Relaxed structures: Pm-3m YPt3(100) on Fm-3m LaTe(100)

5 cells of YPt3(100) on 4 of LaTe(100), with [02-1] along [011]; the film is strained by +0.0% and +0.0% in the plane and +0.0% along its normal. The learned potential PET-MAD placed the film on the substrate, for up to three pairs of terminations. DFT then relaxed up to 6 Å on each side of the interface, with the rest of the substrate held and the rest of the film rigid, and the same atoms of each slab alone.

The interface (16 La, 45 Pt, 16 Te and 15 Y atoms), relaxed in r2SCAN+rVV10:
92
Lattice="9.1449 0 0 0 9.1449 0 0 0 35.84" pbc="T T F"
Te 0.015 4.565 6.504
Te 4.588 4.565 6.504
Te 0.015 9.137 6.504
Te 4.588 9.137 6.504
La 2.302 2.28 6.917
La 6.874 2.28 6.917
La 2.302 6.853 6.917
La 6.874 6.853 6.917
La 0.008 4.566 9.837
La 4.58 4.566 9.837
La 0.008 9.139 9.837
La 4.58 9.139 9.837
Te 2.295 2.281 9.992
Te 6.867 2.281 9.992
Te 2.295 6.853 9.992
Te 6.867 6.853 9.992
La 2.305 2.277 13.132
La 6.869 2.315 13.122
La 2.295 6.892 13.128
La 6.876 6.853 13.125
Te 4.607 0.006 13.213
Te 9.139 0.02 13.213
Te 0.036 4.579 13.198
Te 4.566 4.592 13.197
Te 2.444 2.138 16.287
Te 6.75 2.473 16.282
Te 6.999 6.719 16.284
Te 2.161 7.053 16.286
La 0.196 4.42 16.714
La 4.408 4.772 16.707
La 8.988 0.197 16.804
La 4.761 8.994 16.814
Pt 1.429 1.926 18.87
Pt 7.774 2.785 18.854
Pt 2.302 4.617 18.94
Pt 5.969 6.445 18.853
Pt 3.167 7.307 18.875
Pt 6.874 0.044 19.004
Pt 4.082 1.032 19.093
Pt 5.045 3.634 19.066
Pt 8.702 5.602 19.062
Pt 0.519 8.205 19.096
Pt 0.427 3.673 20.948
Pt 4.174 5.562 20.949
Pt 2.301 0.045 21.016
Y 8.713 0.988 20.985
Pt 5.966 1.86 21.048
Y 6.874 4.618 21.019
Pt 7.778 7.375 21.047
Y 5.032 8.249 20.983
Y 3.164 2.83 21.066
Y 1.435 6.404 21.068
Pt 6.873 0.046 23.066
Pt 4.128 0.956 23.054
Pt 1.373 1.875 23.056
Pt 7.782 2.79 23.055
Pt 5.041 3.713 23.051
Pt 2.3 4.618 23.063
Pt 8.704 5.524 23.052
Pt 5.963 6.447 23.055
Pt 3.227 7.361 23.056
Pt 0.472 8.28 23.054
Pt 2.3 0.046 25.073
Y 8.702 0.959 25.095
Pt 5.958 1.875 25.073
Y 3.215 2.788 25.095
Pt 0.471 3.704 25.073
Y 6.873 4.617 25.095
Pt 4.129 5.533 25.073
Y 1.386 6.446 25.095
Pt 7.787 7.362 25.073
Y 5.044 8.275 25.095
Pt 6.872 0.048 27.156
Pt 4.13 0.962 27.155
Pt 1.385 1.877 27.156
Pt 7.788 2.791 27.155
Pt 5.043 3.706 27.156
Pt 2.301 4.62 27.155
Pt 8.701 5.534 27.156
Pt 5.959 6.449 27.155
Pt 3.214 7.363 27.156
Pt 0.472 8.278 27.155
Pt 2.298 0.048 29.038
Pt 5.956 1.877 29.038
Pt 0.469 3.706 29.038
Pt 4.127 5.535 29.038
Pt 7.785 7.364 29.038
Y 8.7 0.961 29.344
Y 3.213 2.79 29.344
Y 6.871 4.619 29.344
Y 1.384 6.448 29.344
Y 5.042 8.277 29.344

The strained slab of Pm-3m YPt3(100) alone (45 Pt and 15 Y atoms), relaxed in r2SCAN+rVV10:
60
Lattice="9.1449 0 0 0 9.1449 0 0 0 24" pbc="T T F"
Pt 6.876 0.044 6.881
Pt 4.133 0.959 6.881
Pt 1.389 1.873 6.881
Pt 7.791 2.788 6.881
Pt 5.047 3.702 6.881
Pt 2.304 4.617 6.881
Pt 8.705 5.531 6.881
Pt 5.962 6.446 6.881
Pt 3.218 7.36 6.881
Pt 0.475 8.275 6.881
Pt 2.303 0.044 8.835
Y 8.705 0.959 8.795
Pt 5.961 1.873 8.835
Y 3.218 2.788 8.795
Pt 0.474 3.702 8.835
Y 6.876 4.617 8.795
Pt 4.132 5.531 8.835
Y 1.389 6.446 8.795
Pt 7.79 7.36 8.835
Y 5.047 8.275 8.795
Pt 6.875 0.044 10.855
Pt 4.132 0.959 10.855
Pt 1.389 1.874 10.855
Pt 7.79 2.788 10.855
Pt 5.046 3.703 10.855
Pt 2.303 4.617 10.855
Pt 8.704 5.532 10.855
Pt 5.961 6.446 10.855
Pt 3.217 7.361 10.855
Pt 0.474 8.275 10.855
Pt 2.303 0.045 12.869
Y 8.705 0.958 12.891
Pt 5.961 1.874 12.869
Y 3.218 2.787 12.891
Pt 0.474 3.703 12.869
Y 6.876 4.616 12.891
Pt 4.132 5.532 12.869
Y 1.389 6.445 12.891
Pt 7.79 7.361 12.869
Y 5.047 8.274 12.891
Pt 6.875 0.046 14.952
Pt 4.133 0.961 14.951
Pt 1.388 1.875 14.952
Pt 7.79 2.79 14.951
Pt 5.046 3.704 14.952
Pt 2.304 4.619 14.951
Pt 8.704 5.533 14.952
Pt 5.962 6.448 14.951
Pt 3.217 7.362 14.952
Pt 0.474 8.277 14.951
Pt 2.301 0.047 16.835
Pt 5.959 1.876 16.835
Pt 0.472 3.705 16.835
Pt 4.13 5.534 16.835
Pt 7.788 7.363 16.835
Y 8.703 0.959 17.14
Y 3.216 2.788 17.14
Y 6.874 4.617 17.14
Y 1.387 6.446 17.14
Y 5.045 8.275 17.14

The interface (16 La, 45 Pt, 16 Te and 15 Y atoms), relaxed in r2SCAN+rVV10:
92
Lattice="9.1449 0 0 0 9.1449 0 0 0 36" pbc="T T F"
Te 0.015 4.565 6.547
Te 4.588 4.565 6.547
Te 0.015 9.137 6.547
Te 4.588 9.137 6.547
La 2.302 2.28 6.96
La 6.874 2.28 6.96
La 2.302 6.853 6.96
La 6.874 6.853 6.96
La 0.008 4.566 9.88
La 4.58 4.566 9.88
La 0.008 9.139 9.88
La 4.58 9.139 9.88
Te 2.295 2.281 10.035
Te 6.867 2.281 10.035
Te 2.295 6.853 10.035
Te 6.867 6.853 10.035
La 6.871 2.282 13.102
La 6.839 6.86 13.105
Te 4.556 0.016 13.222
Te 0.008 4.589 13.207
Te 4.557 4.553 13.206
Te 0.009 9.126 13.22
La 2.259 2.275 13.279
La 2.305 6.867 13.281
Te 6.838 2.433 16.185
Te 6.854 6.715 16.191
La 8.873 0.131 16.497
La 4.827 9.022 16.506
La 4.524 4.502 16.599
La 0.017 4.641 16.599
Te 2.274 2.166 16.729
Te 2.271 6.981 16.729
Pt 1.136 1.737 19.191
Pt 3.379 7.395 19.197
Pt 6.825 9.141 19.248
Y 7.561 2.686 19.254
Y 6.102 6.448 19.258
Y 4.044 1.074 19.44
Pt 4.948 3.805 19.386
Y 2.261 4.566 19.4
Pt 8.717 5.327 19.386
Y 0.465 8.059 19.438
Pt 8.66 0.896 21.3
Pt 0.422 3.579 21.347
Pt 4.095 5.554 21.347
Pt 5 8.238 21.302
Pt 2.256 9.139 21.333
Pt 5.917 1.826 21.381
Pt 3.148 2.764 21.398
Pt 6.831 4.566 21.378
Pt 1.368 6.371 21.397
Pt 7.744 7.308 21.382
Y 4.09 0.899 23.412
Pt 1.347 1.819 23.416
Y 7.753 2.727 23.414
Pt 5.009 3.661 23.415
Y 2.258 4.567 23.425
Pt 8.652 5.472 23.415
Y 5.908 6.407 23.414
Pt 3.169 7.314 23.416
Y 0.425 8.235 23.412
Pt 6.831 9.139 23.397
Pt 8.659 0.91 25.442
Pt 5.916 1.823 25.442
Pt 3.172 2.739 25.442
Pt 0.429 3.651 25.442
Pt 6.83 4.567 25.442
Pt 4.087 5.481 25.442
Pt 1.343 6.396 25.442
Pt 7.745 7.309 25.442
Pt 5.001 8.226 25.442
Pt 2.258 9.139 25.442
Y 4.089 0.91 27.492
Pt 1.343 1.825 27.472
Y 7.747 2.739 27.492
Pt 5.002 3.654 27.472
Y 2.26 4.568 27.492
Pt 8.659 5.483 27.472
Y 5.918 6.397 27.492
Pt 3.172 7.311 27.472
Y 0.431 8.226 27.492
Pt 6.831 9.14 27.472
Pt 8.662 0.91 29.444
Pt 5.919 1.823 29.443
Pt 3.175 2.739 29.444
Pt 0.432 3.652 29.443
Pt 6.833 4.568 29.444
Pt 4.09 5.481 29.443
Pt 1.346 6.397 29.444
Pt 7.748 7.31 29.443
Pt 5.004 8.226 29.444
Pt 2.261 9.139 29.443

The strained slab of Pm-3m YPt3(100) alone (45 Pt and 15 Y atoms), relaxed in r2SCAN+rVV10:
60
Lattice="9.1449 0 0 0 9.1449 0 0 0 24" pbc="T T F"
Y 4.08 0.906 6.916
Y 7.738 2.735 6.916
Y 2.251 4.564 6.916
Y 5.909 6.393 6.916
Y 0.422 8.222 6.916
Pt 1.337 1.821 7.182
Pt 4.995 3.65 7.182
Pt 8.653 5.479 7.182
Pt 3.166 7.308 7.182
Pt 6.824 9.137 7.182
Pt 8.653 0.906 9.069
Pt 5.91 1.821 9.069
Pt 3.166 2.735 9.069
Pt 0.423 3.65 9.069
Pt 6.824 4.564 9.069
Pt 4.081 5.479 9.069
Pt 1.337 6.393 9.069
Pt 7.739 7.308 9.069
Pt 4.995 8.222 9.069
Pt 2.252 9.137 9.069
Y 4.081 0.906 11.114
Pt 1.337 1.82 11.109
Y 7.739 2.735 11.114
Pt 4.995 3.649 11.109
Y 2.252 4.564 11.114
Pt 8.653 5.478 11.109
Y 5.91 6.393 11.114
Pt 3.166 7.307 11.109
Y 0.423 8.222 11.114
Pt 6.824 9.136 11.109
Pt 8.653 0.906 13.139
Pt 5.91 1.819 13.139
Pt 3.166 2.735 13.139
Pt 0.423 3.648 13.139
Pt 6.824 4.564 13.139
Pt 4.081 5.477 13.139
Pt 1.337 6.393 13.139
Pt 7.739 7.306 13.139
Pt 4.995 8.222 13.139
Pt 2.252 9.135 13.139
Y 4.083 0.907 15.189
Pt 1.337 1.821 15.168
Y 7.741 2.736 15.189
Pt 4.996 3.65 15.168
Y 2.254 4.565 15.189
Pt 8.653 5.479 15.168
Y 5.912 6.394 15.189
Pt 3.167 7.308 15.168
Y 0.425 8.223 15.189
Pt 6.824 9.137 15.168
Pt 8.656 0.907 17.141
Pt 5.913 1.82 17.14
Pt 3.169 2.736 17.141
Pt 0.426 3.649 17.14
Pt 6.827 4.565 17.141
Pt 4.084 5.478 17.14
Pt 1.34 6.394 17.141
Pt 7.742 7.307 17.14
Pt 4.998 8.223 17.141
Pt 2.255 9.136 17.14
